Relaxed structures from a DFT study of Cu on Al's site at the 1/2⟨110⟩ edge dislocation in Al (Fm-3m)

They can include metastable forms and reference structures, such as a clean host or a free molecule. Learned potentials proposed many of the starting structures, and made any amorphous part.

The defect in the dipole's cell (Al743Cu), relaxed in PBEsol with the first 504 atoms held:
744
Lattice="44.2214 0 0 0.0733 27.8419 2.4589 0 0 9.8355" pbc="T T T"
Al 5.705 1.381 0.748
Al 17.616 1.38 0.744
Al 8.663 1.494 0.717
Al 11.652 1.538 0.703
Al 14.649 1.497 0.713
Al 29.39 0.795 0.841
Al 26.454 0.918 0.82
Al 23.516 1.069 0.798
Al 44.054 1.094 0.795
Al 2.763 1.239 0.775
Al 20.571 1.227 0.774
Al 29.549 7.71 0.784
Al 32.38 7.662 0.786
Al 35.214 7.672 0.785
Al 38.047 7.735 0.78
Al 26.724 7.805 0.781
Al 40.875 7.838 0.775
Al 23.913 7.932 0.781
Al 43.688 7.966 0.775
Al 2.254 8.104 0.787
Al 21.132 8.079 0.795
Al 18.395 8.247 0.841
Al 4.997 8.258 0.827
Al 7.69 8.405 0.917
Al 15.707 8.394 0.939
Al 10.361 8.413 1.019
Al 13.035 8.398 1.031
Al 7.086 3.719 1.524
Al 16.238 3.718 1.517
Al 10.112 3.793 1.476
Al 13.195 3.79 1.47
Al 33.798 3.027 1.644
Al 27.994 3.139 1.628
Al 30.898 3.052 1.641
Al 36.697 3.073 1.636
Al 39.597 3.172 1.621
Al 25.085 3.265 1.61
Al 42.499 3.298 1.605
Al 1.188 3.435 1.587
Al 22.164 3.411 1.589
Al 4.118 3.578 1.564
Al 19.221 3.568 1.561
Al 30.992 10.008 1.591
Al 28.193 10.083 1.593
Al 25.406 10.202 1.598
Al 0.751 10.38 1.605
Al 22.637 10.352 1.61
Al 3.505 10.539 1.625
Al 19.889 10.521 1.634
Al 25.61 17.272 1.602
Al 22.864 17.443 1.628
Al 20.097 17.596 1.641
Al 6.101 17.719 1.649
Al 17.312 17.719 1.646
Al 8.904 17.8 1.65
Al 11.71 17.828 1.65
Al 14.514 17.8 1.649
Al 6.241 10.697 1.658
Al 17.155 10.689 1.668
Al 8.977 10.79 1.696
Al 11.7 10.8 1.716
Al 14.421 10.78 1.704
Al 11.655 6.036 2.095
Al 8.524 6.027 2.199
Al 14.783 6.018 2.173
Al 5.454 5.922 2.335
Al 17.883 5.912 2.322
Al 32.364 5.342 2.441
Al 29.497 5.393 2.436
Al 35.23 5.352 2.439
Al 38.097 5.42 2.431
Al 26.625 5.492 2.425
Al 40.967 5.527 2.42
Al 23.745 5.62 2.411
Al 43.842 5.652 2.407
Al 2.512 5.784 2.388
Al 20.845 5.761 2.386
Al 26.855 12.482 2.41
Al 24.095 12.63 2.425
Al 21.346 12.799 2.448
Al 24.37 19.717 2.442
Al 22.008 26.727 2.445
Al 4.394 26.88 2.424
Al 19.069 26.879 2.423
Al 7.321 27.003 2.404
Al 16.133 27.007 2.401
Al 4.802 12.976 2.467
Al 18.598 12.964 2.473
Al 7.563 13.094 2.491
Al 10.326 13.146 2.512
Al 13.083 13.143 2.515
Al 15.841 13.085 2.497
Al 21.592 19.866 2.459
Al 18.784 19.995 2.46
Al 7.463 20.091 2.46
Al 10.297 20.148 2.455
Al 13.13 20.15 2.454
Al 15.961 20.096 2.456
Al 27.911 26.417 2.5
Al 24.955 26.569 2.469
Al 22.045 1.147 3.245
Al 1.297 1.166 3.244
Al 4.233 1.311 3.221
Al 19.095 1.305 3.219
Al 7.181 1.444 3.191
Al 16.135 1.446 3.186
Al 10.153 1.526 3.166
Al 13.155 1.528 3.164
Al 30.964 7.679 3.245
Al 33.797 7.66 3.245
Al 36.631 7.697 3.241
Al 28.135 7.753 3.241
Al 39.463 7.782 3.236
Al 25.316 7.866 3.239
Al 42.284 7.9 3.233
Al 0.865 8.034 3.237
Al 22.517 8.003 3.244
Al 25.527 14.91 3.235
Al 30.859 0.752 3.307
Al 27.922 0.852 3.29
Al 24.986 0.992 3.268
Al 3.632 8.179 3.261
Al 19.757 8.16 3.271
Al 6.349 8.34 3.325
Al 17.047 8.333 3.343
Al 22.78 15.08 3.26
Al 20.027 15.244 3.281
Al 6.145 15.385 3.292
Al 17.263 15.379 3.293
Al 8.927 15.467 3.3
Al 11.709 15.494 3.305
Al 14.488 15.464 3.302
Al 26.151 21.96 3.344
Al 23.22 22.108 3.301
Al 20.329 22.245 3.282
Al 5.983 22.359 3.272
Al 8.851 22.444 3.263
Al 14.583 22.448 3.261
Al 17.453 22.364 3.269
Al 11.717 22.477 3.258
Al 9.027 8.428 3.433
Al 11.697 8.394 3.499
Al 14.37 8.41 3.452
Al 11.652 3.796 3.923
Al 2.65 3.506 4.036
Al 20.697 3.488 4.035
Al 17.735 3.647 4
Al 5.596 3.651 4.005
Al 8.59 3.769 3.958
Al 14.726 3.768 3.95
Al 32.348 3.03 4.102
Al 35.247 3.042 4.1
Al 29.447 3.089 4.094
Al 38.147 3.118 4.088
Al 26.541 3.199 4.078
Al 41.047 3.233 4.072
Al 23.627 3.337 4.059
Al 43.952 3.366 4.055
Al 29.592 10.04 4.051
Al 26.798 10.138 4.054
Al 24.019 10.274 4.062
Al 21.261 10.434 4.079
Al 2.13 10.458 4.072
Al 4.874 10.62 4.099
Al 18.521 10.609 4.109
Al 15.787 10.747 4.146
Al 7.609 10.757 4.136
Al 24.239 17.359 4.075
Al 21.483 17.522 4.095
Al 18.706 17.662 4.103
Al 7.502 17.765 4.108
Al 10.307 17.821 4.109
Al 13.113 17.821 4.108
Al 15.914 17.766 4.107
Al 24.828 24.307 4.126
Al 21.895 24.46 4.102
Al 4.472 24.598 4.084
Al 18.979 24.6 4.082
Al 7.372 24.71 4.068
Al 16.072 24.715 4.065
Al 10.271 24.779 4.057
Al 13.17 24.782 4.056
Al 10.341 10.801 4.169
Al 13.059 10.794 4.173
Al 10.096 6.039 4.586
Al 13.213 6.032 4.57
Al 6.968 5.985 4.738
Al 16.353 5.978 4.715
Al 19.376 5.836 4.822
Al 3.973 5.853 4.828
Al 11.724 27.094 4.846
Al 33.797 5.339 4.899
Al 28.062 5.438 4.89
Al 30.931 5.361 4.898
Al 36.663 5.38 4.894
Al 39.532 5.47 4.885
Al 25.187 5.554 4.878
Al 42.403 5.588 4.873
Al 1.063 5.718 4.858
Al 22.299 5.689 4.859
Al 28.239 12.423 4.863
Al 25.473 12.552 4.875
Al 22.72 12.714 4.894
Al 3.424 12.899 4.914
Al 19.973 12.884 4.919
Al 6.181 13.042 4.938
Al 17.221 13.032 4.944
Al 25.742 19.634 4.881
Al 22.986 19.793 4.912
Al 20.191 19.933 4.919
Al 6.047 20.046 4.921
Al 17.374 20.05 4.917
Al 8.88 20.126 4.916
Al 14.546 20.129 4.914
Al 11.713 20.156 4.913
Al 26.432 26.49 4.943
Al 23.481 26.648 4.915
Al 2.931 26.811 4.892
Al 20.538 26.804 4.893
Al 5.857 26.946 4.872
Al 17.601 26.947 4.871
Al 8.787 27.05 4.854
Al 14.664 27.054 4.852
Al 8.945 13.128 4.961
Al 14.462 13.121 4.967
Al 11.705 13.151 4.976
Al 8.663 1.494 5.635
Al 11.652 1.538 5.621
Al 14.649 1.497 5.631
Al 26.454 0.919 5.738
Al 23.516 1.069 5.716
Al 44.054 1.094 5.713
Al 2.763 1.239 5.692
Al 20.571 1.227 5.692
Al 5.705 1.381 5.666
Al 17.616 1.38 5.662
Al 29.549 7.71 5.702
Al 32.38 7.662 5.704
Al 35.214 7.672 5.702
Al 38.047 7.735 5.698
Al 26.724 7.805 5.698
Al 40.875 7.838 5.693
Al 23.913 7.932 5.698
Al 43.688 7.966 5.693
Al 2.254 8.104 5.704
Al 21.132 8.079 5.712
Al 4.997 8.258 5.745
Al 26.903 14.833 5.681
Al 24.154 14.994 5.707
Al 21.405 15.164 5.73
Al 4.758 15.325 5.746
Al 18.647 15.317 5.747
Al 21.772 22.178 5.749
Al 18.89 22.308 5.734
Al 7.418 22.407 5.726
Al 16.018 22.412 5.723
Al 10.284 22.468 5.719
Al 13.15 22.47 5.718
Al 29.39 0.795 5.759
Al 18.395 8.247 5.759
Al 7.69 8.405 5.835
Al 7.536 15.433 5.756
Al 15.876 15.428 5.757
Al 10.318 15.488 5.762
Al 13.099 15.486 5.763
Al 24.678 22.036 5.776
Al 10.361 8.413 5.937
Al 13.035 8.397 5.948
Al 15.707 8.394 5.856
Al 7.086 3.719 6.442
Al 16.238 3.718 6.435
Al 10.112 3.792 6.393
Al 13.195 3.789 6.388
Al 27.994 3.139 6.546
Al 39.597 3.172 6.539
Al 25.085 3.265 6.528
Al 42.499 3.298 6.522
Al 1.188 3.435 6.505
Al 22.164 3.411 6.507
Al 4.118 3.578 6.481
Al 19.221 3.568 6.479
Al 30.992 10.008 6.509
Al 28.193 10.083 6.511
Al 25.406 10.202 6.516
Al 0.751 10.38 6.522
Al 22.637 10.352 6.528
Al 3.505 10.539 6.543
Al 25.61 17.272 6.52
Al 22.864 17.443 6.545
Al 20.435 24.532 6.55
Al 5.922 24.658 6.534
Al 17.525 24.662 6.532
Al 8.822 24.752 6.52
Al 11.72 24.79 6.514
Al 14.621 24.756 6.518
Al 33.798 3.027 6.561
Al 30.898 3.052 6.558
Al 36.697 3.073 6.554
Al 19.889 10.521 6.552
Al 6.241 10.697 6.576
Al 17.155 10.689 6.586
Al 8.977 10.79 6.614
Al 11.7 10.8 6.634
Al 14.421 10.78 6.622
Al 20.097 17.596 6.559
Al 6.101 17.719 6.567
Al 17.312 17.719 6.564
Al 8.904 17.8 6.567
Al 11.71 17.828 6.567
Al 14.514 17.8 6.566
Al 26.307 24.227 6.601
Al 23.359 24.385 6.572
Al 11.655 6.036 7.013
Al 8.525 6.027 7.116
Al 14.782 6.018 7.09
Al 17.883 5.912 7.24
Al 38.097 5.42 7.349
Al 26.625 5.492 7.343
Al 40.967 5.527 7.338
Al 23.745 5.62 7.328
Al 43.842 5.652 7.325
Al 2.512 5.784 7.306
Al 20.845 5.761 7.304
Al 5.454 5.922 7.253
Al 26.855 12.481 7.327
Al 24.095 12.63 7.343
Al 4.394 26.88 7.342
Al 19.069 26.879 7.341
Al 7.321 27.003 7.321
Al 16.133 27.007 7.319
Al 10.255 27.081 7.307
Al 13.195 27.084 7.307
Al 32.364 5.342 7.358
Al 29.497 5.393 7.354
Al 35.23 5.352 7.356
Al 21.346 12.799 7.365
Al 4.802 12.976 7.385
Al 18.598 12.964 7.391
Al 7.563 13.094 7.408
Al 10.326 13.146 7.43
Al 13.083 13.143 7.433
Al 15.841 13.085 7.415
Al 24.37 19.717 7.36
Al 21.592 19.866 7.376
Al 18.784 19.995 7.377
Al 7.463 20.091 7.377
Al 10.297 20.148 7.373
Al 13.13 20.15 7.372
Al 15.961 20.096 7.374
Al 27.911 26.417 7.418
Al 24.955 26.569 7.387
Al 22.008 26.727 7.363
Al 4.233 1.311 8.139
Al 19.095 1.305 8.136
Al 7.181 1.444 8.108
Al 16.135 1.446 8.104
Al 10.153 1.526 8.083
Al 13.154 1.528 8.081
Al 30.859 0.752 8.224
Al 27.922 0.852 8.207
Al 24.986 0.992 8.185
Al 22.045 1.147 8.163
Al 1.297 1.166 8.161
Al 30.964 7.68 8.162
Al 33.797 7.66 8.162
Al 36.631 7.697 8.159
Al 28.135 7.753 8.158
Al 39.463 7.782 8.153
Al 25.316 7.866 8.156
Al 42.284 7.9 8.15
Al 0.865 8.034 8.155
Al 22.518 8.003 8.161
Al 3.632 8.179 8.178
Al 19.757 8.159 8.188
Al 6.349 8.34 8.242
Al 25.527 14.91 8.153
Al 22.78 15.08 8.178
Al 20.027 15.244 8.198
Al 6.145 15.385 8.21
Al 17.263 15.379 8.211
Al 8.927 15.467 8.218
Al 11.709 15.494 8.223
Al 14.488 15.464 8.22
Al 23.22 22.108 8.219
Al 20.329 22.245 8.2
Al 5.983 22.359 8.19
Al 8.851 22.444 8.18
Al 14.583 22.448 8.178
Al 17.453 22.364 8.187
Al 11.717 22.477 8.176
Al 17.047 8.334 8.26
Al 26.151 21.96 8.262
Al 9.026 8.428 8.35
Al 11.697 8.394 8.416
Al 14.37 8.41 8.369
Al 11.652 3.796 8.841
Al 17.735 3.647 8.917
Al 5.597 3.651 8.922
Al 8.59 3.769 8.875
Al 14.726 3.768 8.867
Al 32.348 3.03 9.02
Al 35.247 3.042 9.017
Al 29.447 3.089 9.011
Al 38.147 3.118 9.005
Al 26.541 3.199 8.996
Al 41.047 3.233 8.989
Al 23.627 3.337 8.976
Al 43.952 3.366 8.972
Al 2.649 3.506 8.953
Al 20.697 3.488 8.953
Al 29.592 10.04 8.968
Al 26.798 10.138 8.971
Al 24.019 10.274 8.979
Al 21.261 10.434 8.996
Al 2.13 10.458 8.99
Al 4.874 10.62 9.017
Al 18.522 10.609 9.026
Al 24.239 17.359 8.993
Al 21.483 17.522 9.012
Al 18.706 17.662 9.021
Al 7.502 17.765 9.025
Al 10.307 17.821 9.026
Al 13.113 17.821 9.025
Al 15.914 17.766 9.024
Al 24.828 24.307 9.044
Al 21.895 24.46 9.019
Al 4.472 24.598 9.001
Al 18.979 24.6 8.999
Al 7.372 24.71 8.985
Al 16.072 24.715 8.983
Al 10.271 24.779 8.975
Al 13.17 24.782 8.974
Al 15.787 10.747 9.063
Al 7.609 10.757 9.053
Al 10.341 10.801 9.086
Al 13.059 10.794 9.09
Al 10.095 6.039 9.503
Al 13.213 6.032 9.488
Al 16.352 5.978 9.631
Al 19.376 5.836 9.739
Al 3.973 5.853 9.745
Al 6.968 5.985 9.654
Al 33.797 5.339 9.816
Al 28.062 5.438 9.807
Al 30.931 5.361 9.815
Al 36.663 5.38 9.811
Al 39.532 5.47 9.802
Al 25.187 5.554 9.795
Al 42.403 5.588 9.79
Al 1.063 5.718 9.775
Al 22.299 5.689 9.777
Al 28.239 12.423 9.78
Al 25.473 12.552 9.792
Al 22.72 12.714 9.812
Al 3.424 12.899 9.832
Al 19.973 12.884 9.837
Al 25.742 19.634 9.798
Al 22.986 19.793 9.829
Al 20.191 19.933 9.836
Al 6.047 20.046 9.838
Al 17.374 20.05 9.834
Al 8.88 20.126 9.833
Al 14.546 20.129 9.831
Al 11.713 20.156 9.83
Al 23.481 26.648 9.833
Al 2.931 26.811 9.81
Al 20.538 26.804 9.81
Al 5.857 26.946 9.79
Al 17.601 26.948 9.788
Al 8.787 27.05 9.771
Al 11.724 27.094 9.764
Al 14.664 27.054 9.77
Al 6.181 13.042 9.855
Al 17.221 13.032 9.861
Al 8.945 13.128 9.878
Al 14.462 13.122 9.884
Al 11.705 13.151 9.893
Al 26.432 26.49 9.86
Al 26.903 14.833 10.599
Al 24.154 14.994 10.624
Al 21.405 15.164 10.648
Al 7.418 22.407 10.643
Al 16.018 22.412 10.64
Al 10.284 22.468 10.636
Al 13.15 22.47 10.635
Al 4.758 15.325 10.664
Al 18.647 15.317 10.664
Al 7.536 15.433 10.673
Al 15.876 15.428 10.674
Al 10.318 15.488 10.68
Al 13.099 15.486 10.681
Al 24.677 22.036 10.693
Al 21.772 22.178 10.667
Al 18.89 22.308 10.651
Al 17.525 24.662 11.449
Al 8.822 24.751 11.437
Al 11.72 24.79 11.431
Al 14.621 24.756 11.435
Al 26.307 24.227 11.519
Al 23.359 24.385 11.489
Al 20.435 24.532 11.468
Al 5.922 24.658 11.452
Al 10.255 27.081 12.225
Al 13.195 27.084 12.224
Al 35.27 0.735 0.849
Al 38.199 0.822 0.834
Al 41.123 0.945 0.813
Al 32.331 0.726 0.851
Al 31.092 17.035 1.53
Al 33.824 17.036 1.527
Al 33.796 9.99 1.589
Al 36.603 10.024 1.589
Al 39.405 10.109 1.591
Al 42.197 10.236 1.594
Al 28.351 17.113 1.567
Al 36.541 17.067 1.557
Al 39.248 17.163 1.594
Al 41.981 17.31 1.626
Al 0.524 17.459 1.639
Al 3.303 17.6 1.647
Al 32.503 19.423 2.196
Al 35.235 19.444 2.211
Cu 37.831 19.311 2.332
Al 29.809 19.413 2.289
Al 32.406 12.33 2.393
Al 35.188 12.335 2.396
Al 29.628 12.379 2.399
Al 37.968 12.399 2.403
Al 40.743 12.509 2.413
Al 43.511 12.658 2.426
Al 2.047 12.82 2.445
Al 27.11 19.547 2.39
Al 40.417 19.589 2.429
Al 1.465 26.739 2.443
Al 43.22 19.734 2.46
Al 1.806 19.868 2.467
Al 4.63 19.992 2.464
Al 30.879 26.311 2.527
Al 33.882 26.271 2.533
Al 36.864 26.317 2.52
Al 39.804 26.432 2.487
Al 42.755 26.592 2.464
Al 31.044 14.692 3.187
Al 33.801 14.672 3.179
Al 36.56 14.709 3.196
Al 28.283 14.771 3.21
Al 39.32 14.8 3.222
Al 42.078 14.934 3.246
Al 33.802 0.72 3.312
Al 36.736 0.77 3.304
Al 39.662 0.88 3.282
Al 42.587 1.018 3.262
Al 0.61 15.101 3.267
Al 3.372 15.256 3.282
Al 41.53 21.968 3.322
Al 0.226 22.113 3.298
Al 3.109 22.243 3.283
Al 38.516 21.714 3.382
Al 29.184 21.824 3.454
Al 32.315 21.782 3.585
Al 35.38 21.805 3.589
Al 32.394 9.993 4.049
Al 35.199 10 4.048
Al 38.004 10.061 4.048
Al 32.451 17.026 3.98
Al 35.163 17.023 3.992
Al 29.72 17.062 4.005
Al 37.893 17.092 4.01
Al 26.981 17.188 4.043
Al 40.804 10.168 4.051
Al 43.588 10.306 4.057
Al 40.636 17.201 4.068
Al 43.37 17.381 4.091
Al 1.914 17.532 4.102
Al 4.701 17.664 4.107
Al 39.899 24.143 4.136
Al 42.864 24.32 4.12
Al 1.564 24.466 4.1
Al 30.804 24.041 4.21
Al 33.86 24.033 4.239
Al 36.948 24.03 4.189
Al 27.792 24.15 4.163
Al 33.834 19.43 4.636
Al 36.517 19.425 4.646
Al 31.144 19.405 4.693
Al 39.156 19.449 4.845
Al 28.458 19.465 4.803
Al 31.016 12.347 4.854
Al 33.796 12.326 4.851
Al 36.578 12.358 4.857
Al 39.358 12.446 4.866
Al 42.13 12.58 4.878
Al 0.668 12.739 4.894
Al 41.857 19.653 4.905
Al 0.412 19.802 4.925
Al 3.219 19.932 4.924
Al 41.277 26.506 4.927
Al 44.22 26.664 4.911
Al 32.369 26.289 4.997
Al 35.381 26.285 4.989
Al 29.39 26.357 4.974
Al 38.339 26.373 4.963
Al 32.421 14.673 5.638
Al 35.179 14.677 5.646
Al 41.125 0.949 5.731
Al 29.662 14.722 5.656
Al 37.94 14.736 5.668
Al 40.701 14.856 5.697
Al 43.454 15.02 5.717
Al 1.99 15.18 5.734
Al 1.672 22.181 5.749
Al 4.547 22.304 5.736
Al 32.33 0.726 5.77
Al 35.27 0.736 5.768
Al 38.199 0.819 5.753
Al 27.648 21.884 5.846
Al 40.049 21.887 5.799
Al 42.998 22.043 5.764
Al 30.758 21.79 5.993
Al 37 21.782 5.952
Al 33.858 21.779 6.071
Al 31.084 17.033 6.449
Al 33.804 17.019 6.439
Al 36.527 17.044 6.45
Al 33.796 9.989 6.507
Al 36.603 10.024 6.506
Al 39.405 10.11 6.508
Al 42.199 10.234 6.512
Al 28.347 17.112 6.483
Al 39.261 17.128 6.507
Al 41.995 17.301 6.543
Al 0.529 17.457 6.558
Al 3.306 17.6 6.564
Al 29.292 24.083 6.643
Al 38.434 24.095 6.628
Al 41.393 24.245 6.582
Al 0.108 24.396 6.568
Al 3.018 24.534 6.551
Al 32.333 24.026 6.695
Al 35.416 24.014 6.676
Al 32.471 19.417 7.116
Al 35.15 19.407 7.105
Al 29.795 19.412 7.208
Al 37.809 19.414 7.246
Al 32.406 12.329 7.311
Al 35.187 12.332 7.313
Al 29.628 12.379 7.317
Al 37.969 12.395 7.321
Al 40.746 12.506 7.332
Al 43.51 12.661 7.345
Al 27.105 19.546 7.308
Al 2.046 12.82 7.363
Al 40.491 19.578 7.363
Al 43.242 19.731 7.381
Al 1.814 19.868 7.385
Al 4.631 19.992 7.382
Al 30.876 26.311 7.448
Al 36.862 26.317 7.443
Al 39.812 26.442 7.405
Al 42.752 26.59 7.376
Al 1.465 26.739 7.36
Al 33.878 26.274 7.455
Al 31.041 14.691 8.105
Al 33.797 14.665 8.096
Al 36.558 14.694 8.115
Al 28.281 14.77 8.127
Al 39.324 14.783 8.145
Al 33.8 0.72 8.229
Al 36.735 0.773 8.221
Al 39.662 0.88 8.201
Al 42.589 1.02 8.181
Al 42.076 14.943 8.167
Al 0.61 15.103 8.186
Al 3.372 15.256 8.199
Al 41.55 21.982 8.232
Al 0.23 22.115 8.215
Al 3.11 22.243 8.202
Al 38.565 21.825 8.332
Al 29.183 21.826 8.371
Al 32.321 21.778 8.513
Al 35.447 21.755 8.493
Al 32.449 17.022 8.901
Al 35.163 17.006 8.906
Al 29.717 17.06 8.924
Al 37.895 17.059 8.935
Al 32.394 9.993 8.967
Al 35.199 10.001 8.966
Al 38.005 10.062 8.966
Al 40.803 10.169 8.969
Al 43.587 10.307 8.975
Al 26.98 17.186 8.962
Al 40.615 17.228 8.993
Al 43.363 17.384 9.013
Al 1.913 17.531 9.02
Al 4.701 17.664 9.025
Al 42.868 24.328 9.034
Al 1.565 24.467 9.019
Al 30.803 24.04 9.129
Al 36.936 24.026 9.122
Al 27.792 24.151 9.08
Al 39.922 24.174 9.064
Al 33.888 24.009 9.152
Al 36.472 19.345 9.637
Al 31.137 19.404 9.614
Al 33.817 19.422 9.566
Al 28.455 19.465 9.723
Al 31.017 12.348 9.773
Al 33.797 12.327 9.771
Al 36.579 12.36 9.776
Al 39.356 12.446 9.787
Al 42.128 12.584 9.796
Al 0.668 12.741 9.812
Al 39.102 19.509 9.828
Al 41.839 19.666 9.837
Al 0.406 19.801 9.843
Al 3.218 19.932 9.844
Al 44.222 26.666 9.828
Al 32.376 26.28 9.91
Al 35.376 26.285 9.91
Al 29.39 26.357 9.893
Al 38.337 26.368 9.887
Al 41.285 26.516 9.852
Al 29.663 14.723 10.575
Al 32.424 14.678 10.558
Al 35.18 14.68 10.565
Al 37.939 14.747 10.593
Al 40.698 14.863 10.614
Al 43.452 15.024 10.635
Al 1.99 15.18 10.652
Al 40.097 21.918 10.719
Al 43.007 22.051 10.682
Al 1.671 22.179 10.667
Al 4.547 22.303 10.654
Al 27.648 21.885 10.763
Al 37.031 21.686 10.892
Al 30.752 21.792 10.91
Al 33.881 21.773 10.978
Al 41.401 24.253 11.513
Al 0.108 24.397 11.486
Al 3.019 24.534 11.469
Al 32.336 24.022 11.603
Al 35.432 24.004 11.594
Al 29.29 24.084 11.563
Al 38.421 24.055 11.55
